Relaxed structures from a DFT study of the reaction GeH4(g) → GeH3* + H* (dissociative adsorption; GeH3 goes to the Si adatom and H to the Si rest atom) at an adatom and the nearest rest atom (bare Si and bare Si) on clean Si(111)-2×2 with adatoms

They can include metastable forms and reference structures, such as a clean host or a free molecule. Learned potentials proposed many of the starting structures, and made any amorphous part.

A slab (GeH16Si99), relaxed in r2SCAN+rVV10 with the first 36 atoms held:
116
Lattice="13.3149 0 0 6.6575 11.5311 0 0 0 30" pbc="T T F"
H 0 0 6
H 6.657 0 6
H 3.329 1.922 6
H 9.986 1.922 6
H 6.658 3.844 6
H 13.315 3.844 6
H 3.329 5.766 6
H 9.986 5.766 6
H 6.657 7.687 6
H 13.315 7.687 6
H 9.986 9.609 6
H 16.644 9.609 6
Si 0 0 7.49
Si 6.657 0 7.49
Si 3.329 1.922 7.49
Si 9.986 1.922 7.49
Si 6.658 3.844 7.49
Si 13.315 3.844 7.49
Si 3.329 5.766 7.49
Si 9.986 5.766 7.49
Si 6.657 7.687 7.49
Si 13.315 7.687 7.49
Si 9.986 9.609 7.49
Si 16.644 9.609 7.49
Si 2.219 0 8.275
Si 8.877 0 8.275
Si 5.548 1.922 8.275
Si 12.205 1.922 8.275
Si 2.219 3.844 8.275
Si 8.877 3.844 8.275
Si 5.548 5.766 8.275
Si 12.205 5.766 8.275
Si 8.877 7.687 8.275
Si 15.534 7.687 8.275
Si 5.548 9.609 8.275
Si 12.205 9.609 8.275
Si 2.215 0.006 10.637
Si 5.548 1.921 10.589
Si 12.213 1.922 10.637
Si 2.215 3.837 10.637
Si 8.873 3.85 10.636
Si 5.555 5.765 10.637
Si 12.206 5.765 10.589
Si 8.873 7.68 10.637
Si 15.53 7.694 10.637
Si 5.548 9.609 10.589
Si 12.213 9.609 10.637
Si 15.53 11.524 10.637
Si 4.45 0.02 11.394
Si 7.743 1.922 11.393
Si 4.45 3.823 11.394
Si 11.108 3.864 11.394
Si 14.401 5.765 11.394
Si 4.45 7.707 11.394
Si 11.108 7.666 11.394
Si 7.743 9.609 11.394
Si 17.766 11.51 11.393
Si 1.11 1.921 11.46
Si 7.767 5.765 11.46
Si 14.424 9.609 11.46
Si 4.476 0.067 13.746
Si 7.69 1.922 13.745
Si 4.476 3.777 13.747
Si 11.133 3.91 13.747
Si 14.347 5.765 13.748
Si 11.135 7.619 13.747
Si 4.477 7.754 13.747
Si 7.69 9.609 13.747
Si 17.792 11.464 13.745
Si 1.11 1.921 13.836
Si 7.765 5.765 13.836
Si 14.424 9.608 13.835
Si 9.986 1.921 14.171
Si 3.328 5.765 14.173
Si 9.987 9.608 14.17
Si 0.004 0.005 14.656
Si 3.322 1.922 14.657
Si 6.66 3.849 14.658
Si 13.319 3.836 14.655
Si 9.977 5.765 14.655
Si 6.661 7.681 14.657
Si 13.318 7.692 14.658
Si 16.637 9.609 14.653
Si 13.318 11.526 14.654
Si 9.985 1.93 16.445
Si 16.642 5.769 16.448
Si 9.982 9.615 16.444
Si 6.585 0.13 17.055
Si 3.476 1.925 17.061
Si 6.581 3.718 17.061
Si 13.242 3.969 17.056
Si 10.131 5.768 17.056
Si 13.241 7.563 17.058
Si 6.584 7.815 17.06
Si 16.79 9.612 17.053
Si 19.897 11.405 17.058
Si 8.931 0.097 17.564
Si 12.094 1.922 17.569
Si 8.93 3.752 17.571
Si 15.588 3.941 17.57
Si 5.436 5.767 17.573
Si 15.587 7.598 17.568
Si 8.932 7.785 17.57
Si 12.095 9.612 17.564
Si 8.93 11.439 17.571
Si 5.549 1.92 18.182
Si 12.203 5.762 18.171
Si 18.86 9.61 18.176
Si 9.99 9.611 18.848
Si 9.984 1.919 18.851
Si 16.639 5.773 18.854
H 14.61 9.924 19.666
H 13.367 7.92 20.451
Ge 14.022 9.223 20.889
H 12.988 10.143 21.521
H 15.145 8.938 21.874

A slab (GeH16Si99), relaxed in r2SCAN+rVV10 with the first 36 atoms held:
116
Lattice="13.3149 0 0 6.6575 11.5311 0 0 0 30" pbc="T T F"
H 0 0 6
H 6.657 0 6
H 3.329 1.922 6
H 9.986 1.922 6
H 6.658 3.844 6
H 13.315 3.844 6
H 3.329 5.766 6
H 9.986 5.766 6
H 6.657 7.687 6
H 13.315 7.687 6
H 9.986 9.609 6
H 16.644 9.609 6
Si 0 0 7.49
Si 6.657 0 7.49
Si 3.329 1.922 7.49
Si 9.986 1.922 7.49
Si 6.658 3.844 7.49
Si 13.315 3.844 7.49
Si 3.329 5.766 7.49
Si 9.986 5.766 7.49
Si 6.657 7.687 7.49
Si 13.315 7.687 7.49
Si 9.986 9.609 7.49
Si 16.644 9.609 7.49
Si 2.219 0 8.275
Si 8.877 0 8.275
Si 5.548 1.922 8.275
Si 12.205 1.922 8.275
Si 2.219 3.844 8.275
Si 8.877 3.844 8.275
Si 5.548 5.766 8.275
Si 12.205 5.766 8.275
Si 8.877 7.687 8.275
Si 15.534 7.687 8.275
Si 5.548 9.609 8.275
Si 12.205 9.609 8.275
Si 2.215 0.007 10.637
Si 5.548 1.922 10.589
Si 12.213 1.922 10.637
Si 2.216 3.837 10.637
Si 8.873 3.851 10.637
Si 5.556 5.765 10.637
Si 12.205 5.766 10.589
Si 8.873 7.681 10.637
Si 15.531 7.694 10.637
Si 5.548 9.609 10.589
Si 12.213 9.609 10.637
Si 15.531 11.525 10.637
Si 4.45 0.02 11.394
Si 7.743 1.922 11.394
Si 4.451 3.823 11.394
Si 11.108 3.864 11.394
Si 14.401 5.765 11.394
Si 4.451 7.708 11.394
Si 11.108 7.667 11.394
Si 7.743 9.609 11.395
Si 17.766 11.51 11.394
Si 1.109 1.922 11.46
Si 7.767 5.766 11.461
Si 14.425 9.609 11.46
Si 4.476 0.067 13.747
Si 7.691 1.923 13.747
Si 4.477 3.777 13.746
Si 11.134 3.911 13.747
Si 14.348 5.766 13.747
Si 11.135 7.621 13.747
Si 4.477 7.754 13.747
Si 7.691 9.61 13.748
Si 17.792 11.465 13.746
Si 14.423 1.923 13.836
Si 7.767 5.767 13.836
Si 14.424 9.611 13.835
Si 9.987 1.922 14.172
Si 3.329 5.766 14.171
Si 9.987 9.609 14.174
Si 0.004 0.007 14.657
Si 3.321 1.922 14.654
Si 13.318 3.839 14.657
Si 6.662 3.851 14.656
Si 9.979 5.766 14.657
Si 6.661 7.682 14.657
Si 13.32 7.695 14.655
Si 16.637 9.609 14.654
Si 13.318 11.527 14.655
Si 9.984 1.928 16.446
Si 16.643 5.768 16.445
Si 9.984 9.614 16.448
Si 6.585 0.129 17.055
Si 3.474 1.925 17.056
Si 6.583 3.719 17.058
Si 13.241 3.973 17.06
Si 10.133 5.769 17.06
Si 13.242 7.564 17.057
Si 6.583 7.817 17.06
Si 16.79 9.612 17.054
Si 19.896 11.406 17.059
Si 8.931 0.096 17.568
Si 12.094 1.924 17.571
Si 8.93 3.752 17.571
Si 15.588 3.941 17.57
Si 5.437 5.767 17.57
Si 15.589 7.596 17.569
Si 8.931 7.785 17.573
Si 12.097 9.612 17.569
Si 8.929 11.44 17.571
Si 5.546 1.923 18.172
Si 12.207 5.77 18.177
Si 18.859 9.612 18.179
Si 16.642 5.769 18.85
Si 9.984 1.92 18.851
Si 9.989 9.613 18.853
H 14.693 9.259 19.798
H 13.36 11.291 20.332
Ge 14.19 10.16 20.925
H 15.384 10.733 21.671
H 13.335 9.328 21.869

A slab (GeH16Si99), relaxed in r2SCAN+rVV10 with the first 36 atoms held:
116
Lattice="13.3149 0 0 6.6575 11.5311 0 0 0 30" pbc="T T F"
H 0 0 6
H 6.657 0 6
H 3.329 1.922 6
H 9.986 1.922 6
H 6.658 3.844 6
H 13.315 3.844 6
H 3.329 5.766 6
H 9.986 5.766 6
H 6.657 7.687 6
H 13.315 7.687 6
H 9.986 9.609 6
H 16.644 9.609 6
Si 0 0 7.49
Si 6.657 0 7.49
Si 3.329 1.922 7.49
Si 9.986 1.922 7.49
Si 6.658 3.844 7.49
Si 13.315 3.844 7.49
Si 3.329 5.766 7.49
Si 9.986 5.766 7.49
Si 6.657 7.687 7.49
Si 13.315 7.687 7.49
Si 9.986 9.609 7.49
Si 16.644 9.609 7.49
Si 2.219 0 8.275
Si 8.877 0 8.275
Si 5.548 1.922 8.275
Si 12.205 1.922 8.275
Si 2.219 3.844 8.275
Si 8.877 3.844 8.275
Si 5.548 5.766 8.275
Si 12.205 5.766 8.275
Si 8.877 7.687 8.275
Si 15.534 7.687 8.275
Si 5.548 9.609 8.275
Si 12.205 9.609 8.275
Si 2.215 0.007 10.637
Si 5.548 1.922 10.589
Si 12.213 1.922 10.637
Si 2.215 3.837 10.637
Si 8.873 3.851 10.637
Si 5.555 5.765 10.637
Si 12.205 5.766 10.589
Si 8.872 7.681 10.637
Si 15.53 7.694 10.637
Si 5.547 9.609 10.588
Si 12.212 9.609 10.637
Si 15.53 11.525 10.637
Si 4.45 0.021 11.394
Si 7.743 1.922 11.394
Si 4.45 3.823 11.394
Si 11.108 3.865 11.394
Si 14.401 5.765 11.394
Si 4.45 7.708 11.394
Si 11.107 7.667 11.394
Si 7.743 9.609 11.393
Si 17.765 11.511 11.394
Si 1.11 1.922 11.461
Si 7.767 5.766 11.461
Si 14.424 9.609 11.459
Si 4.475 0.067 13.748
Si 7.69 1.923 13.748
Si 4.476 3.778 13.748
Si 11.134 3.912 13.747
Si 14.347 5.766 13.747
Si 11.133 7.622 13.747
Si 4.476 7.754 13.747
Si 7.688 9.61 13.746
Si 17.791 11.465 13.746
Si 14.424 1.923 13.837
Si 7.766 5.766 13.837
Si 14.424 9.61 13.834
Si 9.986 1.923 14.17
Si 3.328 5.766 14.172
Si 9.984 9.609 14.17
Si 13.317 0.007 14.656
Si 3.321 1.923 14.658
Si 13.318 3.839 14.657
Si 6.66 3.85 14.658
Si 9.978 5.766 14.657
Si 6.66 7.682 14.656
Si 13.318 7.694 14.655
Si 16.636 9.61 14.654
Si 13.318 11.525 14.656
Si 9.985 1.93 16.443
Si 16.642 5.769 16.447
Si 9.984 9.615 16.444
Si 6.585 0.127 17.058
Si 3.475 1.925 17.061
Si 6.582 3.718 17.061
Si 13.241 3.973 17.06
Si 10.133 5.769 17.059
Si 13.24 7.563 17.056
Si 6.583 7.816 17.059
Si 16.788 9.613 17.055
Si 19.896 11.407 17.058
Si 8.933 0.099 17.565
Si 12.095 1.925 17.57
Si 8.93 3.752 17.571
Si 15.589 3.942 17.572
Si 5.436 5.767 17.572
Si 15.586 7.597 17.57
Si 8.931 7.785 17.57
Si 12.094 9.61 17.566
Si 8.929 11.439 17.571
Si 5.549 1.92 18.18
Si 12.206 5.769 18.178
Si 18.859 9.611 18.176
Si 9.985 1.921 18.848
Si 9.986 9.611 18.849
Si 16.641 5.772 18.851
H 14.518 9.387 19.747
Ge 14.191 10.014 21.102
H 14.787 11.412 21.152
H 12.682 10.092 21.265
H 14.791 9.148 22.199
